Relaxed crystal structures

KCu2VS4 (P-42m), relaxed in PBE:
{"group": "P-42m", "cell": {"a": 5.448, "c": 7.272}, "sites": [["V", "1a", 0, 0, 0], ["Cu", "2e", 0.5, 0, 0], ["K", "1b", 0.5, 0.5, 0.5], ["S", "4n", 0.2311, 0.2311, 0.175]]}

KNiTaS3 (Cmcm), relaxed in PBE:
{"group": "Cmcm", "cell": {"a": 3.495, "b": 14.682, "c": 9.382}, "sites": [["K", "4c", 0, 0.7481, 0.25], ["Ni", "4c", 0, 0.4711, 0.25], ["Ta", "4a", 0, 0, 0], ["S", "8f", 0, 0.3834, 0.0556], ["S", "4c", 0, 0.0658, 0.25]]}

K2MgZrS4 (P2/m), relaxed in PBE:
{"group": "P2/m", "cell": {"a": 6.693, "b": 3.851, "c": 7.624, "beta": 107.24}, "sites": [["Zr", "1a", 0, 0, 0], ["Mg", "1e", 0.5, 0.5, 0], ["K", "1f", 0, 0.5, 0.5], ["K", "1g", 0.5, 0, 0.5], ["S", "2m", 0.7381, 0, 0.1886], ["S", "2n", 0.2227, 0.5, 0.1964]]}

K2TiS3 (C2/m), relaxed in PBE:
{"group": "C2/m", "cell": {"a": 6.77, "b": 11.756, "c": 7.693, "beta": 108.06}, "sites": [["K", "2a", 0, 0, 0], ["Ti", "4g", 0, 0.3316, 0], ["K", "2d", 0, 0.5, 0.5], ["K", "4h", 0, 0.1516, 0.5], ["S", "4i", 0.6693, 0, 0.188], ["S", "8j", 0.2652, 0.1987, 0.1908]]}
